Trigonal CaNa2Se2 from first principles

This crystal was derived from CaAg2Se2 (P-3m1; itself a constructed crystal) by replacing Ag by Na.

r2SCAN: meta-GGA DFT (VASP), gave the structure
HSE06: hybrid DFT (VASP), at the r2SCAN geometry
PBEsol: plane-wave DFT (GPAW), relaxed for itself
RPA@r2SCAN: random-phase approximation (VASP), at the r2SCAN geometry

Computing times, on virtual CPUs of a shared Intel Xeon server
Method | k-points | One run
r2SCAN (VASP) | 7×7×4 | not given
r2SCAN (GPAW) | 7×7×4 | 89 s on 2 CPUs
PBEsol (GPAW) | 7×7×4 | 39 s on 2 CPUs
r2SCAN+D3(BJ) (GPAW) | 7×7×4 | 90 s on 2 CPUs
revM06 (VASP) | 4×4×2 | not given
HSE06 (VASP) | 4×4×2 | not given
RPA@r2SCAN (VASP) | n/a | not given
HSE06+BSE (VASP) | 8×8×5 | not given
One run is the wall time to compute the 5-atom cell from scratch, at fixed geometry with those k-points, plus any analysis of its bands, orbitals and charges, which differs between methods. Semilocal runs correct the energies, forces and stresses of HSE06 (VASP) for a coarse k-mesh, and a single run's time leaves them out. The time of a method with +BSE in its name includes its semilocal bands and screening, but not the run whose gap it borrows. The RPA's time for a cell covers about twenty starts of its program, on the primitive cell and several k-meshes, which count as one run.

The RPA's numerical error is about 5 meV per atom in a crystal with a clear gap and 15 in one without, or at times three times that, so it doesn't resolve smaller differences. The HSE06 k-mesh is coarse, which can put its gap about 0.1 eV off.

{"space_group": "P-3m1 (No. 164)", "abc_angstrom": [4.493, 4.493, 7.335], "angles": [90, 90, 120], "sites": [["Ca", "1a", 0, 0, 0], ["Se", "2d", 0.6667, 0.3333, 0.2213], ["Na", "2d", 0.3333, 0.6667, 0.3692]]}

Ca has 6 Se at 3.06 Å.

Band gap (eV): r2SCAN gives 3.06, HSE06 gives 3.33, PBEsol gives 2.31
Formation energy (eV/atom): r2SCAN gives −1.648, PBEsol gives −1.393, RPA@r2SCAN gives −1.652
Volume per atom (Å³): r2SCAN gives 25.65, PBEsol gives 25.24
Harmonic-mean electron mass (m_e): r2SCAN gives 0.247, HSE06 gives 0.233, PBEsol gives 0.213
Harmonic-mean hole mass (m_e): r2SCAN gives 1.20, HSE06 gives 1.11, PBEsol gives 1.09

In r2SCAN the gap is nearly direct; the valence edge is mainly Se p; the conduction edge is mainly Se s and Na s. revM06 typically makes a semiconductor's gap 1.3 eV too wide. The hybrid revM06 in the program VASP disagrees on the band gap, giving 4.73 eV. Excitons were added by the Bethe-Salpeter equation (HSE06+BSE, in VASP), on r2SCAN bands moved rigidly to the gap of HSE06. The equation's k-mesh and limited bands can put its refractive index 5% off, or 10% near the absorption edge. HSE06's gap is often 1 to 3 eV too narrow in a wide-gap crystal, and about 1 eV in a thin film, which puts the excitons too low by as much, and an index up to 15% too high. In HSE06+BSE, the mean refractive index at 589 nm is 2.50.

At 0 K, the machine-learned potential PET-OMAD-S finds no imaginary vibration in a supercell of 20 atoms.